Relaxed structures: In0.5625Ga0.4375As/In0.25Al0.25Ga0.5As0.875P0.125 on In0.625Al0.375As(001)

Each layer is strained to the substrate's lattice, and an alloy is one quasirandom cell.

Bulk In0.25Al0.25Ga0.5As0.875P0.125, strained in its (001) plane (4 Al, 14 As, 8 Ga, 4 In and 2 P atoms), relaxed in r2SCAN+rVV10:
32
Lattice="8.3835 0 0 0 8.3835 0 0 0 11.0823" pbc="T T T"
Al 4.214 4.203 0.748
In 8.365 4.216 0.719
In 8.322 8.36 0.746
Ga 4.252 8.373 0.772
As 2.191 0.004 2.137
As 2.179 4.182 2.17
As 6.202 4.194 2.21
P 6.185 8.377 2.177
Al 6.289 2.027 3.493
Ga 2.094 2.07 3.52
Ga 2.141 6.306 3.483
Ga 6.242 6.35 3.46
As 8.368 6.385 4.737
P 8.375 1.988 4.753
As 4.196 2.089 4.874
As 4.209 6.297 4.861
Ga 8.366 0.026 6.159
Ga 4.212 4.204 6.205
In 8.354 4.159 6.16
Ga 4.203 8.374 6.21
As 2.097 8.304 7.504
As 6.279 0.009 7.586
As 2.19 4.281 7.583
As 6.183 4.186 7.669
In 2.156 2.074 8.997
Al 6.235 2.08 8.981
Ga 2.145 6.318 8.968
Al 6.251 6.306 8.964
As 0 6.296 10.221
As 8.28 2.09 10.308
As 4.206 6.307 10.426
As 4.303 2.082 10.515

A superlattice of the two layers (6 Al, 44 As, 23 Ga, 19 In and 4 P atoms), relaxed in r2SCAN:
96
Lattice="8.3835 0 0 0 8.3835 0 0 0 34.2117" pbc="T T T"
In 8.365 0.031 0.745
In 8.356 4.159 0.668
In 4.203 0 0.845
Ga 4.216 4.2 0.767
As 2.164 4.26 2.135
As 6.218 4.178 2.222
As 2.065 8.305 2.332
As 6.311 0.017 2.397
Ga 2.093 6.219 3.634
Ga 6.286 6.232 3.642
In 2.101 2.156 3.713
Ga 6.276 2.156 3.687
As 4.191 6.191 4.998
As 8.379 6.177 5.003
As 4.304 2.192 5.146
As 8.265 2.2 5.134
Ga 4.226 4.236 6.512
Ga 8.344 4.231 6.516
In 4.226 8.338 6.53
In 8.336 8.341 6.537
As 2.093 4.201 7.816
As 6.286 4.303 7.936
As 2.1 0.007 8.028
As 6.269 8.278 8.15
In 2.11 2.171 9.492
In 6.274 2.162 9.502
In 2.107 6.228 9.488
Ga 6.275 6.224 9.493
As 8.275 6.255 10.916
As 0.003 2.115 11.041
As 4.297 6.164 10.969
As 4.189 2.222 11.093
Ga 4.227 4.235 12.514
In 4.229 8.345 12.453
In 8.334 8.335 12.518
In 8.348 4.231 12.566
As 2.218 4.313 13.948
As 2.121 8.262 13.987
As 6.163 4.2 14.053
As 6.247 8.381 14.114
In 2.16 2.1 15.387
Ga 6.219 2.113 15.432
Ga 2.168 6.284 15.434
Ga 6.223 6.275 15.441
As 8.291 2.108 16.735
As 0.001 6.27 16.676
As 4.2 6.287 16.922
As 4.28 2.094 16.963
In 8.326 8.364 18.249
Al 4.215 4.189 18.311
In 8.368 4.207 18.27
Ga 4.255 8.382 18.311
As 2.185 0.005 19.674
As 2.178 4.174 19.729
P 6.196 8.382 19.708
As 6.207 4.183 19.763
Al 6.294 2.022 21.045
Ga 2.142 6.306 21.032
Ga 6.245 6.351 21
Ga 2.094 2.063 21.076
P 8.376 1.986 22.313
As 8.367 6.382 22.29
As 4.2 2.085 22.429
As 4.213 6.297 22.411
Ga 8.366 0.023 23.713
In 8.354 4.159 23.724
Ga 4.214 4.203 23.766
Ga 4.208 8.372 23.768
As 6.283 0.006 25.147
As 2.099 8.305 25.061
As 6.185 4.185 25.241
As 2.191 4.281 25.151
Ga 2.146 6.325 26.535
Al 6.254 6.311 26.534
In 2.155 2.068 26.566
Al 6.24 2.072 26.551
As 0.001 6.308 27.798
As 8.282 2.077 27.887
As 4.208 6.317 27.994
As 4.305 2.071 28.082
Al 4.216 4.203 29.376
In 8.366 4.218 29.363
Ga 4.256 8.373 29.448
In 8.326 8.359 29.434
As 2.201 0.004 30.836
As 2.19 4.185 30.797
As 6.194 4.196 30.837
P 6.181 8.378 30.874
Ga 6.233 6.322 32.131
Ga 2.103 2.105 32.186
Al 6.284 2.061 32.159
Ga 2.154 6.276 32.154
P 8.375 2.073 33.388
As 8.37 6.31 33.385
As 4.202 2.172 33.56
As 4.21 6.22 33.561
